Relaxed structures from a DFT study of the etch step *TaBr3 + *Br → TaBr4(g) (the Ta is an adatom, and takes Br from the terrace) on Ta(110) with 3.3 Br per nm² on its terrace

They can include metastable forms and reference structures, such as a clean host or a free molecule. Learned potentials proposed many of the starting structures, and made any amorphous part.

A slab (7 Br and 65 Ta atoms), relaxed in r2SCAN+rVV10 with the first 32 atoms held:
72
Lattice="11.4097 0 0 -3.8032 10.7572 0 0 0 22.5" pbc="T T F"
Ta 0.951 1.345 6
Ta 3.803 1.345 6
Ta 6.656 1.345 6
Ta 9.508 1.345 6
Ta 0 4.034 6
Ta 2.852 4.034 6
Ta 5.705 4.034 6
Ta 8.557 4.034 6
Ta -0.951 6.723 6
Ta 1.902 6.723 6
Ta 4.754 6.723 6
Ta 7.606 6.723 6
Ta -1.902 9.412 6
Ta 0.951 9.412 6
Ta 3.803 9.412 6
Ta 6.656 9.412 6
Ta 0 0 8.329
Ta 2.852 0 8.329
Ta 5.705 0 8.329
Ta 8.557 0 8.329
Ta -0.951 2.689 8.329
Ta 1.902 2.689 8.329
Ta 4.754 2.689 8.329
Ta 7.606 2.689 8.329
Ta -1.902 5.379 8.329
Ta 0.951 5.379 8.329
Ta 3.803 5.379 8.329
Ta 6.656 5.379 8.329
Ta -2.852 8.068 8.329
Ta 0 8.068 8.329
Ta 2.852 8.068 8.329
Ta 5.705 8.068 8.329
Ta 9.501 1.327 10.591
Ta 3.819 1.351 10.618
Ta 5.709 4.022 10.633
Ta 8.581 4.038 10.635
Ta 1.9 6.746 10.629
Ta 4.755 6.715 10.605
Ta 7.612 6.723 10.603
Ta -1.899 9.408 10.635
Ta 0.96 9.4 10.614
Ta 6.655 9.403 10.629
Ta 6.667 1.345 10.671
Ta 0.959 1.354 10.692
Ta 0.001 4.03 10.665
Ta 2.848 4.038 10.665
Ta -0.944 6.702 10.71
Ta 3.787 9.424 10.673
Ta 2.919 0.007 12.835
Ta 8.603 0.068 12.915
Ta 10.384 2.593 12.864
Ta 4.734 2.689 12.901
Ta 7.698 2.706 12.924
Ta 3.844 5.292 12.911
Ta 0.991 5.443 12.906
Ta 6.692 5.393 12.943
Ta 8.501 8.03 12.875
Ta 5.772 8.094 12.877
Ta 1.825 10.693 12.917
Ta 7.582 10.705 12.943
Ta 1.962 2.709 13.014
Ta -1.861 5.308 13.03
Ta 2.791 8.085 12.998
Ta 0.012 8.158 12.962
Br 6.301 1.594 14.939
Br -0.047 3.948 14.913
Ta 5.134 6.516 14.946
Br 1.512 0.772 14.988
Br -1.47 7.273 15.016
Br 4.357 9.156 15.068
Br 2.467 6.36 15.156
Br 7.077 5.146 15.75

A slab (7 Br and 65 Ta atoms), relaxed in r2SCAN+rVV10 with the first 32 atoms held:
72
Lattice="11.4097 0 0 -3.8032 10.7572 0 0 0 22.5" pbc="T T F"
Ta 0.951 1.345 6
Ta 3.803 1.345 6
Ta 6.656 1.345 6
Ta 9.508 1.345 6
Ta 0 4.034 6
Ta 2.852 4.034 6
Ta 5.705 4.034 6
Ta 8.557 4.034 6
Ta -0.951 6.723 6
Ta 1.902 6.723 6
Ta 4.754 6.723 6
Ta 7.606 6.723 6
Ta -1.902 9.412 6
Ta 0.951 9.412 6
Ta 3.803 9.412 6
Ta 6.656 9.412 6
Ta 0 0 8.329
Ta 2.852 0 8.329
Ta 5.705 0 8.329
Ta 8.557 0 8.329
Ta -0.951 2.689 8.329
Ta 1.902 2.689 8.329
Ta 4.754 2.689 8.329
Ta 7.606 2.689 8.329
Ta -1.902 5.379 8.329
Ta 0.951 5.379 8.329
Ta 3.803 5.379 8.329
Ta 6.656 5.379 8.329
Ta -2.852 8.068 8.329
Ta 0 8.068 8.329
Ta 2.852 8.068 8.329
Ta 5.705 8.068 8.329
Ta 0.945 1.34 10.598
Ta 6.669 1.321 10.637
Ta 3.806 1.36 10.617
Ta 9.532 1.351 10.605
Ta 0.013 4.031 10.645
Ta 5.716 4.04 10.599
Ta 8.563 4.017 10.583
Ta 1.886 6.701 10.625
Ta 2.854 4.05 10.664
Ta -0.944 6.712 10.669
Ta 4.743 6.742 10.687
Ta 7.622 6.697 10.654
Ta -1.901 9.393 10.654
Ta 0.966 9.433 10.675
Ta 3.817 9.41 10.662
Ta 6.653 9.401 10.702
Ta 4.775 2.619 12.844
Ta 2.792 8.012 12.835
Ta 0.055 0.049 12.939
Ta 8.648 0.046 12.854
Ta 2.849 0.057 12.859
Ta -0.886 2.641 12.87
Ta 1.814 2.682 12.873
Ta 7.649 2.682 12.948
Ta 9.468 5.255 12.901
Ta 0.95 5.422 12.936
Ta 6.722 5.361 12.905
Ta -2.8 7.971 12.908
Ta 5.735 0.046 13.036
Ta 3.764 5.414 13.021
Ta 0.036 8.124 13.02
Ta 5.703 8.086 13.053
Ta 6.007 3.688 14.935
Br 3.785 9.442 14.902
Br 3.26 3.541 15.044
Br -0.801 6.479 14.964
Br 7.441 9.137 15.021
Br 0.257 9.931 15.057
Br 5.32 6.25 15.195
Br 7.949 2.348 15.784

A slab (7 Br and 65 Ta atoms), relaxed in r2SCAN+rVV10 with the first 32 atoms held:
72
Lattice="11.4097 0 0 -3.8032 10.7572 0 0 0 22.5" pbc="T T F"
Ta 0.951 1.345 6
Ta 3.803 1.345 6
Ta 6.656 1.345 6
Ta 9.508 1.345 6
Ta 0 4.034 6
Ta 2.852 4.034 6
Ta 5.705 4.034 6
Ta 8.557 4.034 6
Ta -0.951 6.723 6
Ta 1.902 6.723 6
Ta 4.754 6.723 6
Ta 7.606 6.723 6
Ta -1.902 9.412 6
Ta 0.951 9.412 6
Ta 3.803 9.412 6
Ta 6.656 9.412 6
Ta 0 0 8.329
Ta 2.852 0 8.329
Ta 5.705 0 8.329
Ta 8.557 0 8.329
Ta -0.951 2.689 8.329
Ta 1.902 2.689 8.329
Ta 4.754 2.689 8.329
Ta 7.606 2.689 8.329
Ta -1.902 5.379 8.329
Ta 0.951 5.379 8.329
Ta 3.803 5.379 8.329
Ta 6.656 5.379 8.329
Ta -2.852 8.068 8.329
Ta 0 8.068 8.329
Ta 2.852 8.068 8.329
Ta 5.705 8.068 8.329
Ta 6.662 1.331 10.632
Ta 9.52 1.332 10.592
Ta 3.828 1.35 10.636
Ta 5.706 4.021 10.605
Ta 8.586 4.037 10.624
Ta 1.903 6.73 10.6
Ta 7.594 6.714 10.62
Ta -1.901 9.419 10.64
Ta 0.956 9.418 10.628
Ta 6.643 9.411 10.608
Ta 0.962 1.354 10.691
Ta 0.008 4.022 10.676
Ta 2.834 4.041 10.677
Ta -0.959 6.712 10.697
Ta 4.732 6.73 10.678
Ta 3.811 9.408 10.676
Ta 8.668 0.018 12.922
Ta 4.782 2.605 12.904
Ta 10.436 2.578 12.872
Ta 7.628 2.697 12.925
Ta 6.726 5.389 12.859
Ta 0.99 5.474 12.861
Ta 2.754 8.01 12.919
Ta 0.013 8.115 12.945
Ta 5.726 8.144 12.917
Ta 8.487 8.053 12.852
Ta 1.905 10.741 12.924
Ta 7.579 10.69 12.937
Ta -0.835 10.751 12.877
Ta 1.868 2.717 13.042
Ta 9.472 5.334 13.023
Ta 3.745 5.394 13.023
Ta 6.129 3.826 14.936
Br -0.048 4.048 14.906
Br 3.518 9.639 14.948
Br 1.483 0.701 14.997
Br -1.523 7.289 14.996
Br 5.36 6.459 15.07
Br 3.486 3.637 15.191
Br 8.045 2.455 15.777

A slab (3 Br and 64 Ta atoms), relaxed in r2SCAN+rVV10 with the first 32 atoms held:
67
Lattice="11.4097 0 0 -3.8032 10.7572 0 0 0 22.5" pbc="T T F"
Ta 0.951 1.345 6
Ta 3.803 1.345 6
Ta 6.656 1.345 6
Ta 9.508 1.345 6
Ta 0 4.034 6
Ta 2.852 4.034 6
Ta 5.705 4.034 6
Ta 8.557 4.034 6
Ta -0.951 6.723 6
Ta 1.902 6.723 6
Ta 4.754 6.723 6
Ta 7.606 6.723 6
Ta -1.902 9.412 6
Ta 0.951 9.412 6
Ta 3.803 9.412 6
Ta 6.656 9.412 6
Ta 0 0 8.329
Ta 2.852 0 8.329
Ta 5.705 0 8.329
Ta 8.557 0 8.329
Ta -0.951 2.689 8.329
Ta 1.902 2.689 8.329
Ta 4.754 2.689 8.329
Ta 7.606 2.689 8.329
Ta -1.902 5.379 8.329
Ta 0.951 5.379 8.329
Ta 3.803 5.379 8.329
Ta 6.656 5.379 8.329
Ta -2.852 8.068 8.329
Ta 0 8.068 8.329
Ta 2.852 8.068 8.329
Ta 5.705 8.068 8.329
Ta 3.799 1.346 10.642
Ta 9.523 1.36 10.612
Ta 2.868 4.041 10.605
Ta 5.707 4.034 10.629
Ta 8.545 4.027 10.605
Ta 1.889 6.707 10.614
Ta 7.612 6.721 10.643
Ta 0.969 9.425 10.624
Ta 6.637 9.399 10.624
Ta 0.955 1.345 10.684
Ta 6.653 1.342 10.668
Ta 0.001 4.034 10.673
Ta -0.954 6.723 10.684
Ta 4.758 6.725 10.669
Ta -1.902 9.412 10.682
Ta 3.804 9.413 10.672
Ta 2.885 0.031 12.913
Ta 8.61 0.114 12.894
Ta 4.764 2.667 12.863
Ta 7.614 2.739 12.881
Ta 10.429 2.672 12.905
Ta 1.973 2.81 12.914
Ta 3.798 5.329 12.883
Ta 9.44 5.259 12.914
Ta 0.98 5.396 12.903
Ta 6.648 5.402 12.864
Ta 2.807 7.953 12.894
Ta 8.523 8.035 12.916
Ta 5.746 8.089 12.928
Ta 0.057 8.183 12.913
Ta 7.553 10.641 12.914
Ta 1.861 10.735 12.929
Br 0.957 1.355 14.882
Br -0.971 6.725 14.885
Br 3.769 9.439 14.873

A slab (3 Br and 64 Ta atoms), relaxed in r2SCAN+rVV10 with the first 32 atoms held:
67
Lattice="11.4097 0 0 -3.8032 10.7572 0 0 0 22.5" pbc="T T F"
Ta 0.951 1.345 6
Ta 3.803 1.345 6
Ta 6.656 1.345 6
Ta 9.508 1.345 6
Ta 0 4.034 6
Ta 2.852 4.034 6
Ta 5.705 4.034 6
Ta 8.557 4.034 6
Ta -0.951 6.723 6
Ta 1.902 6.723 6
Ta 4.754 6.723 6
Ta 7.606 6.723 6
Ta -1.902 9.412 6
Ta 0.951 9.412 6
Ta 3.803 9.412 6
Ta 6.656 9.412 6
Ta 0 0 8.329
Ta 2.852 0 8.329
Ta 5.705 0 8.329
Ta 8.557 0 8.329
Ta -0.951 2.689 8.329
Ta 1.902 2.689 8.329
Ta 4.754 2.689 8.329
Ta 7.606 2.689 8.329
Ta -1.902 5.379 8.329
Ta 0.951 5.379 8.329
Ta 3.803 5.379 8.329
Ta 6.656 5.379 8.329
Ta -2.852 8.068 8.329
Ta 0 8.068 8.329
Ta 2.852 8.068 8.329
Ta 5.705 8.068 8.329
Ta 9.505 1.339 10.632
Ta 3.806 1.351 10.632
Ta 0.004 4.038 10.632
Ta 2.844 4.022 10.617
Ta 8.562 4.031 10.592
Ta -1.907 9.408 10.632
Ta 0.944 9.417 10.592
Ta 6.664 9.424 10.617
Ta 0.951 1.345 10.667
Ta 6.655 1.345 10.691
Ta 5.702 4.032 10.66
Ta -0.951 6.724 10.691
Ta 1.9 6.721 10.661
Ta 4.753 6.724 10.694
Ta 7.607 6.727 10.66
Ta 3.805 9.415 10.661
Ta 2.825 0.019 12.838
Ta -0.923 2.67 12.837
Ta 8.578 0.004 12.898
Ta 1.932 2.731 12.906
Ta 4.734 2.688 12.896
Ta 7.685 2.803 12.93
Ta 3.723 5.266 12.934
Ta 9.427 5.267 12.93
Ta 0.954 5.357 12.897
Ta 6.66 5.376 12.886
Ta -2.858 8.087 12.896
Ta 2.848 8.071 12.887
Ta 0.079 8.18 12.929
Ta 5.785 8.181 12.934
Ta 1.821 10.645 12.929
Ta 7.577 10.715 12.906
Br 6.676 1.33 14.894
Br -0.935 6.712 14.895
Br 4.74 6.733 14.898

A slab (3 Br and 64 Ta atoms), relaxed in r2SCAN+rVV10 with the first 32 atoms held:
67
Lattice="11.4097 0 0 -3.8032 10.7572 0 0 0 22.5" pbc="T T F"
Ta 0.951 1.345 6
Ta 3.803 1.345 6
Ta 6.656 1.345 6
Ta 9.508 1.345 6
Ta 0 4.034 6
Ta 2.852 4.034 6
Ta 5.705 4.034 6
Ta 8.557 4.034 6
Ta -0.951 6.723 6
Ta 1.902 6.723 6
Ta 4.754 6.723 6
Ta 7.606 6.723 6
Ta -1.902 9.412 6
Ta 0.951 9.412 6
Ta 3.803 9.412 6
Ta 6.656 9.412 6
Ta 0 0 8.329
Ta 2.852 0 8.329
Ta 5.705 0 8.329
Ta 8.557 0 8.329
Ta -0.951 2.689 8.329
Ta 1.902 2.689 8.329
Ta 4.754 2.689 8.329
Ta 7.606 2.689 8.329
Ta -1.902 5.379 8.329
Ta 0.951 5.379 8.329
Ta 3.803 5.379 8.329
Ta 6.656 5.379 8.329
Ta -2.852 8.068 8.329
Ta 0 8.068 8.329
Ta 2.852 8.068 8.329
Ta 5.705 8.068 8.329
Ta 0.945 1.349 10.591
Ta 9.503 1.34 10.632
Ta 6.664 1.358 10.617
Ta 0.002 4.04 10.632
Ta 5.701 4.028 10.633
Ta -0.961 6.711 10.617
Ta 4.759 6.719 10.592
Ta 7.611 6.728 10.633
Ta 3.806 1.347 10.66
Ta 2.852 4.034 10.691
Ta 8.556 4.035 10.667
Ta 1.898 6.721 10.661
Ta -1.903 9.41 10.66
Ta 0.951 9.413 10.694
Ta 3.804 9.416 10.661
Ta 6.655 9.413 10.691
Ta 10.432 2.709 12.837
Ta 6.683 5.359 12.837
Ta 2.847 0.004 12.884
Ta 8.554 0.021 12.897
Ta 0.079 0.113 12.929
Ta 5.785 0.115 12.933
Ta 1.822 2.577 12.929
Ta 7.576 2.648 12.907
Ta 4.773 2.693 12.897
Ta -1.873 5.422 12.907
Ta 0.929 5.375 12.898
Ta 3.881 5.492 12.928
Ta -0.082 7.955 12.933
Ta 5.623 7.956 12.929
Ta 8.56 8.049 12.898
Ta 2.855 8.066 12.889
Br 2.856 4.031 14.893
Br 0.974 9.396 14.896
Br 6.664 9.407 14.893

A molecule (4 Br and 1 Ta atoms, net moment 1 μB), relaxed in r2SCAN+rVV10:
5
pbc="F F F"
Ta 0 0 0
Br -0.198 -0.824 2.258
Br -1.375 -0.844 -1.793
Br -0.659 2.312 0.183
Br 2.232 -0.644 -0.647

A slab (7 Br and 65 Ta atoms), relaxed in r2SCAN+rVV10 with the first 32 atoms held:
72
Lattice="11.4097 0 0 -3.8032 10.7572 0 0 0 22.5" pbc="T T F"
Ta 0.951 1.345 6
Ta 3.803 1.345 6
Ta 6.656 1.345 6
Ta 9.508 1.345 6
Ta 0 4.034 6
Ta 2.852 4.034 6
Ta 5.705 4.034 6
Ta 8.557 4.034 6
Ta -0.951 6.723 6
Ta 1.902 6.723 6
Ta 4.754 6.723 6
Ta 7.606 6.723 6
Ta -1.902 9.412 6
Ta 0.951 9.412 6
Ta 3.803 9.412 6
Ta 6.656 9.412 6
Ta 0 0 8.329
Ta 2.852 0 8.329
Ta 5.705 0 8.329
Ta 8.557 0 8.329
Ta -0.951 2.689 8.329
Ta 1.902 2.689 8.329
Ta 4.754 2.689 8.329
Ta 7.606 2.689 8.329
Ta -1.902 5.379 8.329
Ta 0.951 5.379 8.329
Ta 3.803 5.379 8.329
Ta 6.656 5.379 8.329
Ta -2.852 8.068 8.329
Ta 0 8.068 8.329
Ta 2.852 8.068 8.329
Ta 5.705 8.068 8.329
Ta 3.83 1.358 10.631
Ta -0.003 4.023 10.597
Ta 2.828 4.013 10.593
Ta 8.573 4.053 10.598
Ta 1.929 6.744 10.603
Ta 4.759 6.741 10.591
Ta 7.597 6.702 10.603
Ta 0.93 9.397 10.627
Ta 6.663 9.405 10.622
Ta 0.966 1.345 10.696
Ta 6.662 1.344 10.678
Ta 9.499 1.335 10.694
Ta 5.717 4.014 10.694
Ta -0.955 6.744 10.687
Ta -1.895 9.405 10.676
Ta 3.789 9.414 10.671
Ta 0.963 5.39 12.802
Ta 3.779 5.371 12.799
Ta 5.663 8.093 12.795
Ta 2.915 0.091 12.883
Ta -0.904 2.688 12.901
Ta 7.701 2.817 12.857
Ta 8.463 7.962 12.889
Ta 1.874 10.654 12.884
Ta 7.612 10.658 12.948
Ta 4.745 2.632 12.997
Ta 9.452 5.342 12.963
Ta 6.711 5.416 12.969
Ta 0.013 8.126 12.994
Ta 4.756 10.708 13.007
Ta 1.93 2.781 13.083
Ta 2.865 8.021 13.122
Br 6.612 1.403 14.872
Br -1.99 9.475 14.882
Br 10.136 1.034 15.006
Ta 2.375 5.353 15.04
Br 5.104 4.642 15.097
Br -0.365 6.176 15.082
Br 1.958 2.921 15.799
Br 2.827 7.764 15.822

A slab (7 Br and 65 Ta atoms), relaxed in r2SCAN+rVV10 with the first 32 atoms held:
72
Lattice="11.4097 0 0 -3.8032 10.7572 0 0 0 22.5" pbc="T T F"
Ta 0.951 1.345 6
Ta 3.803 1.345 6
Ta 6.656 1.345 6
Ta 9.508 1.345 6
Ta 0 4.034 6
Ta 2.852 4.034 6
Ta 5.705 4.034 6
Ta 8.557 4.034 6
Ta -0.951 6.723 6
Ta 1.902 6.723 6
Ta 4.754 6.723 6
Ta 7.606 6.723 6
Ta -1.902 9.412 6
Ta 0.951 9.412 6
Ta 3.803 9.412 6
Ta 6.656 9.412 6
Ta 0 0 8.329
Ta 2.852 0 8.329
Ta 5.705 0 8.329
Ta 8.557 0 8.329
Ta -0.951 2.689 8.329
Ta 1.902 2.689 8.329
Ta 4.754 2.689 8.329
Ta 7.606 2.689 8.329
Ta -1.902 5.379 8.329
Ta 0.951 5.379 8.329
Ta 3.803 5.379 8.329
Ta 6.656 5.379 8.329
Ta -2.852 8.068 8.329
Ta 0 8.068 8.329
Ta 2.852 8.068 8.329
Ta 5.705 8.068 8.329
Ta 0.954 1.332 10.64
Ta 6.659 1.335 10.631
Ta 9.495 1.328 10.608
Ta 3.815 1.37 10.627
Ta 2.841 4.018 10.611
Ta 5.68 4.005 10.624
Ta -0.934 6.717 10.647
Ta 1.908 6.741 10.642
Ta 7.614 6.736 10.581
Ta 4.764 6.756 10.612
Ta 0.944 9.421 10.648
Ta 0 4.034 10.7
Ta 8.578 4.017 10.665
Ta -1.896 9.411 10.668
Ta 3.789 9.419 10.711
Ta 6.636 9.396 10.662
Ta 3.825 5.371 12.831
Ta 6.67 5.394 12.791
Ta 8.637 0.045 12.95
Ta 2.922 0.141 12.932
Ta 5.663 0.052 12.884
Ta 10.418 2.522 12.929
Ta 7.633 2.641 12.889
Ta 1.929 2.677 12.866
Ta -1.835 5.398 12.929
Ta 8.508 7.978 12.902
Ta -0.025 8.088 12.877
Ta 7.595 10.714 12.867
Ta 0.945 5.493 12.99
Ta 2.761 8.056 13.023
Ta 4.684 2.702 13.13
Ta 5.778 7.996 13.089
Br 0.227 3.757 14.933
Br -1.898 9.428 14.893
Br 3.324 9.881 14.977
Br 7.958 4.446 15.062
Ta 5.317 5.32 15.061
Br 2.727 6.226 15.209
Br 4.814 2.91 15.811
Br 6.006 7.693 15.813

A slab (7 Br and 65 Ta atoms), relaxed in r2SCAN+rVV10 with the first 32 atoms held:
72
Lattice="11.4097 0 0 -3.8032 10.7572 0 0 0 22.5" pbc="T T F"
Ta 0.951 1.345 6
Ta 3.803 1.345 6
Ta 6.656 1.345 6
Ta 9.508 1.345 6
Ta 0 4.034 6
Ta 2.852 4.034 6
Ta 5.705 4.034 6
Ta 8.557 4.034 6
Ta -0.951 6.723 6
Ta 1.902 6.723 6
Ta 4.754 6.723 6
Ta 7.606 6.723 6
Ta -1.902 9.412 6
Ta 0.951 9.412 6
Ta 3.803 9.412 6
Ta 6.656 9.412 6
Ta 0 0 8.329
Ta 2.852 0 8.329
Ta 5.705 0 8.329
Ta 8.557 0 8.329
Ta -0.951 2.689 8.329
Ta 1.902 2.689 8.329
Ta 4.754 2.689 8.329
Ta 7.606 2.689 8.329
Ta -1.902 5.379 8.329
Ta 0.951 5.379 8.329
Ta 3.803 5.379 8.329
Ta 6.656 5.379 8.329
Ta -2.852 8.068 8.329
Ta 0 8.068 8.329
Ta 2.852 8.068 8.329
Ta 5.705 8.068 8.329
Ta 6.642 1.344 10.609
Ta 9.506 1.347 10.63
Ta 0.939 1.354 10.628
Ta 2.838 4.013 10.623
Ta -0.954 6.738 10.609
Ta 1.886 6.695 10.606
Ta 4.766 6.748 10.593
Ta 7.606 6.707 10.627
Ta 3.81 9.431 10.6
Ta 3.803 1.34 10.682
Ta 5.736 4.036 10.678
Ta 8.559 4.036 10.678
Ta 0.004 4.051 10.673
Ta -1.9 9.412 10.68
Ta 0.925 9.425 10.68
Ta 6.653 9.4 10.673
Ta 3.812 5.417 12.816
Ta 2.845 8.057 12.807
Ta 4.786 10.726 12.827
Ta 5.742 0.067 12.921
Ta 11.353 0.078 12.886
Ta 7.576 2.559 12.916
Ta -0.941 2.69 12.909
Ta 1.797 2.72 12.883
Ta -1.836 5.477 12.899
Ta -0.059 8.024 12.898
Ta 8.513 8.008 12.91
Ta 2.841 -0.001 13.026
Ta 4.81 2.651 13.01
Ta 6.731 5.415 12.953
Ta 1.023 5.378 13.113
Ta 5.614 8.042 13.088
Br 8.771 3.904 14.908
Br 3.186 1.807 15.028
Ta 3.313 6.75 15.046
Br 1.457 9.091 14.993
Br -2.561 9.661 14.981
Br 5.152 4.593 15.076
Br 1.206 5.5 15.818
Br 5.393 8.097 15.786
